Relaxed structures from a DFT study of C on Si's site at the Lomer edge dislocation in Si (Fd-3m)

They can include metastable forms and reference structures, such as a clean host or a free molecule. Learned potentials proposed many of the starting structures, and made any amorphous part.

The defect in the dipole's cell (CSi559, charge -2), relaxed in r2SCAN:
560
Lattice="19.118 -19.3038 -1.9265 19.1181 19.3038 1.9234 0 0 15.3992" pbc="T T T"
Si 19.195 -17.246 0
Si 21.213 -15.866 -0.003
Si 17.38 -15.843 -0.003
Si 15.883 -11.683 0.002
Si 19.623 -11.739 -0.002
Si 23.472 -11.731 -0.005
Si 14.002 -10.352 0.035
Si 25.452 -10.364 -0.005
Si 17.775 -10.321 -0.001
Si 21.552 -10.345 -0.005
Si 8.278 -6.473 0
Si 12.121 -6.471 0
Si 15.829 -6.315 -0.001
Si 19.54 -6.195 -0.006
Si 23.401 -6.163 -0.007
Si 27.348 -6.029 -0.005
Si 31.266 -6.026 -0.003
Si 10.199 -5.238 -0.001
Si 6.494 -5.024 0
Si 13.904 -5.021 0
Si 17.585 -4.82 -0.005
Si 21.402 -4.801 -0.006
Si 25.292 -4.731 -0.007
Si 33.328 -4.728 -0.003
Si 29.307 -4.559 -0.004
Si 9.012 -1.242 -0.002
Si 11.396 -1.238 0
Si 5.413 -0.765 0
Si 14.993 -0.763 -0.002
Si 1.54 -0.708 0
Si 18.85 -0.714 -0.002
Si 22.715 -0.672 -0.004
Si 35.897 -0.659 -0.002
Si 26.668 -0.499 0.019
Si 31.936 -0.494 0.019
Si 12.066 -11.636 0.053
Si 18.849 -18.594 1.923
Si 17.525 -14.483 1.922
Si 21.375 -14.493 1.922
Si 19.498 -13.109 1.921
Si 23.388 -13.134 1.92
Si 15.753 -12.99 1.923
Si 10.196 -9.018 1.924
Si 14.043 -9.021 1.923
Si 17.786 -8.982 1.922
Si 21.557 -8.953 1.919
Si 25.451 -8.928 1.92
Si 29.309 -8.919 1.921
Si 8.266 -7.751 1.924
Si 12.125 -7.749 1.923
Si 15.89 -7.631 1.923
Si 19.634 -7.562 1.92
Si 23.476 -7.564 1.919
Si 27.378 -7.475 1.92
Si 10.202 -3.99 1.924
Si 6.589 -3.72 1.924
Si 13.816 -3.716 1.924
Si 17.398 -3.462 1.92
Si 21.218 -3.433 1.918
Si 25.16 -3.334 1.917
Si 33.454 -3.33 1.922
Si 29.302 -3.098 1.922
Si 8.512 -2.476 1.923
Si 11.891 -2.475 1.925
Si 4.989 -2.1 1.925
Si 15.419 -2.097 1.923
Si 19.21 -2.057 1.922
Si 23.062 -2.023 1.92
Si 35.565 -2.016 1.921
Si 27.053 -1.883 1.921
Si 31.558 -1.881 1.922
Si 7.946 1.898 1.924
Si 12.453 1.9 1.925
Si 3.939 2.024 1.924
Si 16.444 2.03 1.926
Si 20.295 2.058 1.925
Si 24.089 2.098 1.926
Si 34.514 2.101 1.923
Si 10.203 3.115 1.925
Si 6.048 3.344 1.923
Si 14.348 3.348 1.927
Si 18.29 3.438 1.927
Si 22.111 3.458 1.925
Si 25.684 3.722 1.933
Si 32.922 3.726 1.933
Si 8.259 7.489 1.923
Si 12.129 7.49 1.925
Si 16.032 7.576 1.926
Si 19.878 7.565 1.927
Si 23.617 7.618 1.927
Si 10.196 8.934 1.924
Si 14.056 8.941 1.925
Si 17.952 8.961 1.927
Si 21.727 8.982 1.926
Si 29.31 9.008 1.918
Si 23.688 12.986 1.924
Si 16.103 13.146 1.924
Si 19.974 13.11 1.924
Si 18.109 14.501 1.923
Si 21.932 14.481 1.923
Si 27.653 2.565 1.979
Si 30.954 2.567 1.981
Si 27.436 7.667 1.977
Si 25.499 8.949 1.96
Si 29.303 4.152 2.21
Si 19.195 -17.248 3.847
Si 21.213 -15.866 3.846
Si 17.381 -15.843 3.847
Si 15.883 -11.683 3.844
Si 19.622 -11.74 3.844
Si 23.471 -11.731 3.845
Si 12.065 -11.637 3.792
Si 14.001 -10.352 3.811
Si 25.452 -10.365 3.845
Si 17.775 -10.321 3.844
Si 21.551 -10.346 3.843
Si 8.278 -6.473 3.848
Si 12.121 -6.471 3.847
Si 15.829 -6.314 3.847
Si 19.54 -6.195 3.844
Si 23.401 -6.163 3.843
Si 27.347 -6.031 3.845
Si 31.267 -6.028 3.847
Si 10.199 -5.238 3.849
Si 6.495 -5.024 3.848
Si 13.904 -5.021 3.848
Si 17.586 -4.82 3.846
Si 21.402 -4.801 3.844
Si 25.292 -4.731 3.844
Si 33.328 -4.729 3.848
Si 29.307 -4.563 3.846
Si 9.012 -1.243 3.849
Si 5.414 -0.765 3.85
Si 14.992 -0.764 3.847
Si 1.542 -0.711 3.85
Si 18.848 -0.716 3.847
Si 22.71 -0.679 3.845
Si 35.902 -0.665 3.847
Si 26.643 -0.546 3.846
Si 31.961 -0.54 3.847
Si 7.552 0.546 3.849
Si 12.855 0.552 3.85
Si 3.606 0.668 3.849
Si 20.652 0.714 3.849
Si 24.51 0.764 3.849
Si 34.094 0.767 3.846
Si 28.108 1.236 3.846
Si 30.495 1.24 3.848
Si 10.198 4.579 3.849
Si 6.168 4.744 3.848
Si 25.699 5.034 3.847
Si 32.914 5.037 3.847
C 29.307 5.219 3.847
Si 8.235 6.042 3.848
Si 23.741 6.309 3.848
Si 27.678 6.271 3.847
Si 30.934 6.272 3.846
Si 21.722 10.32 3.848
Si 25.466 10.281 3.848
Si 14.051 10.377 3.85
Si 16.03 11.743 3.85
Si 19.876 11.742 3.849
Si 23.62 11.671 3.848
Si 12.127 11.83 3.849
Si 22.121 15.839 3.849
Si 18.29 15.872 3.849
Si 20.311 17.248 3.848
Si 11.396 -1.238 3.85
Si 16.792 0.681 3.851
Si 14.223 4.746 3.852
Si 18.125 4.809 3.851
Si 21.968 4.816 3.85
Si 12.162 6.046 3.85
Si 16.12 6.175 3.852
Si 20 6.196 3.851
Si 17.949 10.353 3.851
Si 29.304 4.152 5.483
Si 14.024 -9.051 5.745
Si 27.653 2.566 5.712
Si 30.954 2.567 5.714
Si 27.435 7.667 5.717
Si 25.499 8.949 5.736
Si 18.848 -18.593 5.773
Si 17.576 -14.484 5.771
Si 21.396 -14.494 5.771
Si 19.53 -13.106 5.771
Si 23.4 -13.134 5.77
Si 15.819 -12.994 5.77
Si 10.196 -9.013 5.775
Si 17.781 -8.985 5.769
Si 21.555 -8.954 5.768
Si 25.451 -8.928 5.77
Si 29.31 -8.919 5.771
Si 8.264 -7.752 5.771
Si 12.127 -7.751 5.77
Si 15.873 -7.65 5.758
Si 19.63 -7.564 5.768
Si 23.475 -7.565 5.769
Si 27.378 -7.475 5.771
Si 10.202 -3.992 5.774
Si 6.589 -3.722 5.773
Si 13.816 -3.718 5.773
Si 17.398 -3.462 5.77
Si 21.218 -3.434 5.769
Si 25.16 -3.335 5.77
Si 33.454 -3.331 5.775
Si 29.302 -3.098 5.77
Si 8.512 -2.478 5.773
Si 11.891 -2.476 5.775
Si 4.989 -2.101 5.774
Si 15.419 -2.098 5.772
Si 19.21 -2.057 5.773
Si 23.062 -2.024 5.771
Si 35.565 -2.017 5.773
Si 27.053 -1.884 5.771
Si 31.558 -1.882 5.772
Si 7.946 1.897 5.774
Si 12.453 1.899 5.775
Si 3.939 2.024 5.773
Si 16.444 2.03 5.774
Si 20.295 2.057 5.772
Si 24.088 2.098 5.771
Si 34.515 2.101 5.769
Si 10.203 3.115 5.774
Si 6.048 3.344 5.772
Si 14.348 3.348 5.777
Si 18.29 3.438 5.777
Si 22.11 3.458 5.776
Si 25.684 3.722 5.761
Si 32.922 3.726 5.761
Si 8.259 7.488 5.773
Si 12.129 7.49 5.775
Si 16.033 7.575 5.776
Si 19.878 7.565 5.773
Si 23.618 7.618 5.769
Si 10.196 8.933 5.774
Si 14.056 8.94 5.775
Si 17.953 8.96 5.775
Si 21.727 8.982 5.771
Si 29.309 9.008 5.776
Si 23.688 12.986 5.772
Si 16.103 13.146 5.775
Si 19.974 13.11 5.774
Si 18.109 14.501 5.774
Si 21.932 14.481 5.774
Si 29.306 5.221 7.576
Si 19.199 -17.247 7.697
Si 21.218 -15.866 7.696
Si 17.389 -15.84 7.697
Si 15.893 -11.68 7.695
Si 19.632 -11.737 7.696
Si 23.476 -11.73 7.695
Si 12.116 -11.566 7.696
Si 25.455 -10.363 7.696
Si 10.191 -10.292 7.7
Si 14.041 -10.303 7.694
Si 17.783 -10.319 7.696
Si 21.558 -10.343 7.695
Si 8.276 -6.477 7.697
Si 12.123 -6.474 7.696
Si 15.822 -6.326 7.687
Si 19.538 -6.198 7.694
Si 23.4 -6.164 7.694
Si 27.348 -6.03 7.695
Si 31.266 -6.026 7.697
Si 10.199 -5.243 7.697
Si 6.494 -5.026 7.697
Si 13.904 -5.023 7.697
Si 17.58 -4.828 7.69
Si 21.4 -4.803 7.695
Si 25.291 -4.731 7.695
Si 33.329 -4.729 7.699
Si 29.307 -4.56 7.697
Si 9.012 -1.244 7.699
Si 11.396 -1.24 7.701
Si 5.414 -0.766 7.699
Si 14.993 -0.765 7.697
Si 1.541 -0.711 7.7
Si 18.849 -0.716 7.697
Si 22.715 -0.673 7.693
Si 35.897 -0.66 7.696
Si 26.667 -0.499 7.673
Si 31.936 -0.494 7.674
Si 7.552 0.545 7.699
Si 12.855 0.551 7.7
Si 3.606 0.668 7.698
Si 16.793 0.682 7.7
Si 20.653 0.716 7.699
Si 24.515 0.775 7.697
Si 34.09 0.777 7.694
Si 28.116 1.317 7.654
Si 30.488 1.321 7.656
Si 10.198 4.579 7.699
Si 6.176 4.744 7.697
Si 14.216 4.746 7.701
Si 18.103 4.808 7.7
Si 21.917 4.815 7.699
Si 25.606 5.025 7.688
Si 33.006 5.029 7.689
Si 8.238 6.042 7.698
Si 12.159 6.046 7.7
Si 16.106 6.176 7.702
Si 19.966 6.199 7.701
Si 23.674 6.306 7.695
Si 27.398 6.468 7.689
Si 31.213 6.47 7.689
Si 25.485 10.25 7.67
Si 21.727 10.317 7.696
Si 14.052 10.377 7.7
Si 17.951 10.352 7.7
Si 16.032 11.742 7.7
Si 19.88 11.741 7.698
Si 23.637 11.651 7.683
Si 12.128 11.83 7.699
Si 22.121 15.839 7.698
Si 18.29 15.871 7.7
Si 20.311 17.248 7.698
Si 18.85 -18.594 9.621
Si 17.58 -14.483 9.622
Si 21.399 -14.494 9.621
Si 19.534 -13.105 9.621
Si 23.402 -13.133 9.62
Si 15.826 -12.991 9.622
Si 10.196 -9.011 9.624
Si 14.048 -9.018 9.623
Si 17.786 -8.983 9.622
Si 21.56 -8.951 9.621
Si 25.453 -8.926 9.621
Si 29.309 -8.917 9.622
Si 8.262 -7.749 9.624
Si 12.129 -7.748 9.623
Si 15.891 -7.628 9.623
Si 19.634 -7.563 9.62
Si 23.478 -7.56 9.622
Si 27.379 -7.471 9.622
Si 10.202 -3.997 9.624
Si 6.588 -3.724 9.623
Si 13.818 -3.72 9.623
Si 17.394 -3.472 9.619
Si 21.219 -3.432 9.618
Si 25.168 -3.319 9.61
Si 33.446 -3.315 9.615
Si 29.302 -3.086 9.616
Si 8.513 -2.481 9.623
Si 11.891 -2.48 9.624
Si 4.989 -2.102 9.624
Si 15.419 -2.1 9.622
Si 19.206 -2.063 9.621
Si 23.062 -2.019 9.619
Si 35.564 -2.013 9.621
Si 27.062 -1.856 9.608
Si 31.548 -1.855 9.609
Si 7.947 1.897 9.623
Si 12.452 1.899 9.624
Si 3.942 2.023 9.623
Si 16.441 2.029 9.624
Si 20.291 2.057 9.622
Si 24.087 2.106 9.622
Si 34.516 2.109 9.62
Si 27.616 2.498 9.613
Si 30.991 2.499 9.615
Si 10.203 3.114 9.624
Si 6.05 3.344 9.622
Si 14.346 3.348 9.627
Si 18.285 3.439 9.626
Si 22.102 3.461 9.625
Si 25.686 3.729 9.618
Si 32.919 3.733 9.618
Si 29.303 4.011 9.566
Si 8.26 7.489 9.623
Si 12.127 7.49 9.625
Si 16.028 7.576 9.626
Si 19.869 7.568 9.625
Si 23.608 7.62 9.62
Si 27.385 7.736 9.62
Si 10.196 8.934 9.624
Si 14.053 8.942 9.626
Si 17.947 8.963 9.627
Si 21.719 8.983 9.622
Si 25.46 8.998 9.618
Si 23.694 12.974 9.612
Si 16.104 13.146 9.626
Si 19.975 13.108 9.624
Si 18.111 14.5 9.624
Si 21.938 14.472 9.618
Si 19.199 -17.249 11.547
Si 21.217 -15.866 11.546
Si 17.389 -15.841 11.546
Si 15.892 -11.681 11.55
Si 19.631 -11.738 11.547
Si 23.475 -11.731 11.545
Si 12.116 -11.566 11.549
Si 25.455 -10.363 11.545
Si 10.191 -10.292 11.547
Si 17.783 -10.319 11.548
Si 21.557 -10.344 11.545
Si 19.54 -6.196 11.545
Si 23.407 -6.153 11.544
Si 27.349 -6.023 11.545
Si 31.265 -6.019 11.547
Si 6.494 -5.026 11.55
Si 13.905 -5.022 11.55
Si 21.402 -4.8 11.545
Si 25.299 -4.714 11.544
Si 33.32 -4.712 11.548
Si 29.307 -4.55 11.546
Si 9.012 -1.245 11.547
Si 11.396 -1.241 11.548
Si 5.414 -0.767 11.549
Si 14.992 -0.765 11.546
Si 1.543 -0.712 11.548
Si 18.848 -0.717 11.545
Si 22.713 -0.672 11.544
Si 35.898 -0.659 11.546
Si 26.655 -0.527 11.546
Si 31.948 -0.521 11.547
Si 7.552 0.544 11.548
Si 12.855 0.551 11.549
Si 3.607 0.668 11.548
Si 20.651 0.715 11.547
Si 24.514 0.775 11.548
Si 34.091 0.777 11.545
Si 28.111 1.266 11.545
Si 30.492 1.271 11.547
Si 10.198 4.578 11.549
Si 6.177 4.744 11.547
Si 21.913 4.817 11.549
Si 25.598 5.026 11.546
Si 33.014 5.03 11.546
Si 29.307 5.226 11.546
Si 8.238 6.042 11.548
Si 23.668 6.309 11.547
Si 27.39 6.465 11.547
Si 31.222 6.467 11.546
Si 21.722 10.319 11.549
Si 25.461 10.283 11.548
Si 19.876 11.742 11.55
Si 23.618 11.673 11.548
Si 22.126 15.829 11.548
Si 18.289 15.872 11.549
Si 20.315 17.242 11.547
Si 14.04 -10.304 11.552
Si 8.276 -6.476 11.551
Si 12.123 -6.474 11.55
Si 15.823 -6.325 11.558
Si 10.199 -5.243 11.551
Si 17.581 -4.827 11.551
Si 16.791 0.681 11.55
Si 14.214 4.746 11.551
Si 18.101 4.808 11.55
Si 12.158 6.046 11.55
Si 16.105 6.176 11.552
Si 19.963 6.2 11.551
Si 14.05 10.379 11.551
Si 17.946 10.355 11.552
Si 16.028 11.746 11.553
Si 12.127 11.834 11.55
Si 18.847 -18.591 13.473
Si 17.576 -14.485 13.472
Si 21.396 -14.495 13.471
Si 19.53 -13.107 13.471
Si 23.4 -13.134 13.47
Si 15.82 -12.994 13.474
Si 14.024 -9.052 13.5
Si 10.196 -9.012 13.472
Si 17.782 -8.985 13.474
Si 21.556 -8.952 13.469
Si 25.452 -8.926 13.469
Si 29.31 -8.917 13.471
Si 8.264 -7.752 13.477
Si 12.127 -7.75 13.476
Si 15.873 -7.65 13.486
Si 19.63 -7.564 13.47
Si 23.477 -7.561 13.467
Si 27.378 -7.472 13.469
Si 10.202 -3.991 13.473
Si 6.589 -3.721 13.474
Si 13.817 -3.717 13.474
Si 17.399 -3.461 13.47
Si 21.22 -3.43 13.469
Si 25.168 -3.318 13.476
Si 33.446 -3.314 13.48
Si 29.302 -3.086 13.475
Si 8.512 -2.477 13.473
Si 11.891 -2.476 13.474
Si 4.988 -2.1 13.474
Si 15.419 -2.098 13.473
Si 19.211 -2.055 13.472
Si 23.064 -2.018 13.471
Si 35.563 -2.012 13.473
Si 27.062 -1.856 13.484
Si 31.548 -1.855 13.485
Si 7.947 1.896 13.473
Si 12.452 1.899 13.474
Si 3.942 2.023 13.473
Si 16.441 2.029 13.474
Si 20.29 2.056 13.472
Si 24.087 2.106 13.473
Si 34.516 2.109 13.471
Si 27.616 2.498 13.477
Si 30.991 2.5 13.479
Si 10.203 3.114 13.474
Si 6.05 3.344 13.472
Si 14.346 3.347 13.476
Si 18.286 3.438 13.476
Si 22.102 3.46 13.474
Si 25.686 3.728 13.475
Si 32.919 3.733 13.475
Si 29.303 4.011 13.526
Si 8.26 7.489 13.473
Si 12.127 7.49 13.475
Si 16.028 7.576 13.476
Si 19.869 7.567 13.476
Si 23.608 7.62 13.475
Si 27.385 7.736 13.474
Si 10.196 8.934 13.474
Si 14.053 8.942 13.475
Si 17.947 8.962 13.476
Si 21.719 8.983 13.474
Si 25.46 8.997 13.476
Si 23.694 12.975 13.483
Si 19.974 13.11 13.475
Si 16.097 13.156 13.475
Si 18.109 14.503 13.474
Si 21.937 14.473 13.479
Si 7.552 0.546 15.398
Si 12.855 0.552 15.399
Si 3.605 0.669 15.399
Si 16.793 0.683 15.4
Si 20.655 0.717 15.399
Si 24.515 0.775 15.399
Si 34.089 0.777 15.397
Si 28.116 1.318 15.436
Si 30.488 1.322 15.438
Si 10.198 4.578 15.398
Si 6.176 4.743 15.397
Si 14.215 4.745 15.401
Si 18.103 4.807 15.401
Si 21.917 4.815 15.4
Si 25.606 5.025 15.405
Si 33.006 5.028 15.404
Si 8.238 6.042 15.398
Si 12.159 6.046 15.4
Si 16.106 6.175 15.401
Si 19.967 6.199 15.401
Si 23.674 6.305 15.399
Si 27.398 6.467 15.404
Si 31.213 6.469 15.403
Si 25.485 10.25 15.425
Si 21.727 10.318 15.401
Si 14.051 10.379 15.399
Si 17.95 10.354 15.4
Si 16.03 11.745 15.398
Si 19.88 11.741 15.4
Si 23.637 11.651 15.411
Si 12.127 11.833 15.398
Si 22.12 15.84 15.399
Si 18.287 15.874 15.399
Si 20.309 17.25 15.398
Si 29.306 5.221 15.516
